Relaxed structures from a DFT study of Ni vacancy in Al3Ni (Pnma)

They can include metastable forms and reference structures, such as a clean host or a free molecule. Learned potentials proposed many of the starting structures, and made any amorphous part.

A periodic cell (Al96Ni31), relaxed in r2SCAN:
127
Lattice="-13.1669 0 0 -6.5835 -7.3073 -9.5349 6.5835 -7.3073 9.5349" pbc="T T T"
Al -15.321 -6.894 -8.867
Al -8.755 -6.903 -8.907
Al -12.028 -6.904 -7.772
Al -5.444 -6.909 -7.781
Ni -5.724 -9.14 -6.863
Ni -12.293 -9.133 -6.85
Al -16.397 -5.489 -6.721
Al -9.797 -5.489 -6.744
Al -14.278 -7.728 -6.491
Al -7.713 -7.725 -6.52
Al -10.944 -7.713 -5.381
Al -4.403 -7.74 -5.388
Al -6.502 -5.489 -5.266
Al -13.057 -5.489 -5.135
Ni -9.007 -9.155 -5.042
Ni -15.588 -9.143 -5.024
Ni -4.184 -5.489 -4.459
Al -13.204 -9.133 -4.354
Al -6.647 -9.136 -4.36
Ni -10.639 -5.489 -4.428
Al -15.327 -11.383 -4.115
Al -8.737 -11.382 -4.117
Al -15.335 -6.899 -4.111
Al -8.633 -6.903 -4.086
Al -15.335 -4.08 -4.111
Al -8.633 -4.076 -4.086
Al -12.03 -11.38 -3.012
Al -5.46 -11.374 -3.016
Al -12.019 -6.894 -2.992
Al -5.516 -6.893 -3.021
Al -12.019 -4.085 -2.992
Al -5.515 -4.085 -3.021
Al -9.91 -9.13 -2.779
Al -3.353 -9.131 -2.774
Ni -14.011 -5.489 -2.647
Ni -12.287 -9.136 -2.098
Ni -5.732 -9.13 -2.106
Ni -12.287 -1.843 -2.098
Ni -5.732 -1.849 -2.106
Al -9.805 -12.797 -1.969
Al -3.236 -12.797 -1.974
Al -9.729 -5.49 -1.967
Al -3.245 -5.49 -1.978
Al -7.701 -10.556 -1.726
Al -14.28 -10.547 -1.743
Al -14.279 -7.726 -1.733
Al -7.716 -7.699 -1.704
Al -14.279 -3.252 -1.733
Al -7.716 -3.28 -1.704
Al -10.978 -10.563 -0.63
Al -4.415 -10.553 -0.634
Al -10.977 -7.739 -0.606
Al -4.423 -7.725 -0.633
Al -4.423 -3.253 -0.633
Al -10.977 -3.24 -0.606
Al -6.535 -5.49 -0.483
Al -13.088 -12.797 -0.393
Al -6.508 -12.797 -0.388
Al -13.095 -5.489 -0.391
Ni -2.426 -9.143 -0.261
Ni -2.426 -1.836 -0.261
Ni -9.002 -9.16 -0.236
Ni -9.002 -1.819 -0.236
Ni -10.717 -12.797 0.29
Ni -4.144 -12.797 0.281
Ni -10.712 -5.489 0.271
Ni -4.15 -5.489 0.272
Al -6.627 -9.165 0.43
Al -0.049 -9.144 0.413
Al -6.627 -1.814 0.429
Al -0.049 -1.835 0.413
Al -2.172 -11.383 0.628
Al -8.703 -6.889 0.628
Al -2.169 -6.901 0.643
Al -8.703 -4.09 0.629
Al -2.169 -4.078 0.643
Al -8.737 -11.392 0.668
Al -5.464 -6.902 1.742
Al -5.464 -4.077 1.742
Al -5.445 -11.382 1.763
Al 1.139 -11.377 1.754
Al 1.134 -6.901 1.755
Al 1.134 -4.078 1.755
Al -9.928 -9.144 1.998
Al -3.352 -9.132 1.987
Al -9.928 -1.835 1.998
Al -3.352 -1.847 1.987
Ni -0.846 -12.797 2.057
Ni -0.849 -5.49 2.112
Ni -7.425 -12.797 2.16
Ni -7.436 -5.489 2.161
Ni -5.709 -9.153 2.685
Ni 0.86 -9.146 2.672
Al -9.811 -5.489 2.788
Al -3.23 -5.49 2.788
Al -7.694 -10.558 3.044
Al -1.13 -10.561 3.015
Al -7.69 -7.733 3.039
Al -1.116 -7.723 3.026
Al -1.116 -3.256 3.026
Al -7.69 -3.246 3.039
Al 2.181 -10.547 4.147
Al -4.406 -7.721 4.131
Al 2.182 -7.725 4.134
Al -4.406 -3.258 4.131
Al 2.182 -3.254 4.134
Al -4.361 -10.573 4.154
Al -6.507 -5.49 4.391
Al 0.068 -5.489 4.372
Ni -9.005 -9.143 4.511
Ni -2.424 -9.132 4.492
Ni -4.133 -5.49 5.052
Ni 2.44 -5.489 5.054
Al -6.62 -9.154 5.18
Al -0.063 -9.15 5.175
Al -8.743 -6.903 5.419
Al -2.153 -6.904 5.417
Al -5.446 -6.907 6.523
Al 1.123 -6.912 6.519
Al -3.326 -9.156 6.756
Al 3.23 -9.155 6.761
Ni -7.432 -5.49 6.899
Ni -0.849 -5.49 6.898
Al -7.696 -7.739 7.792
Al -1.117 -7.731 7.809
Al -4.395 -7.724 8.905
Al 2.168 -7.733 8.901
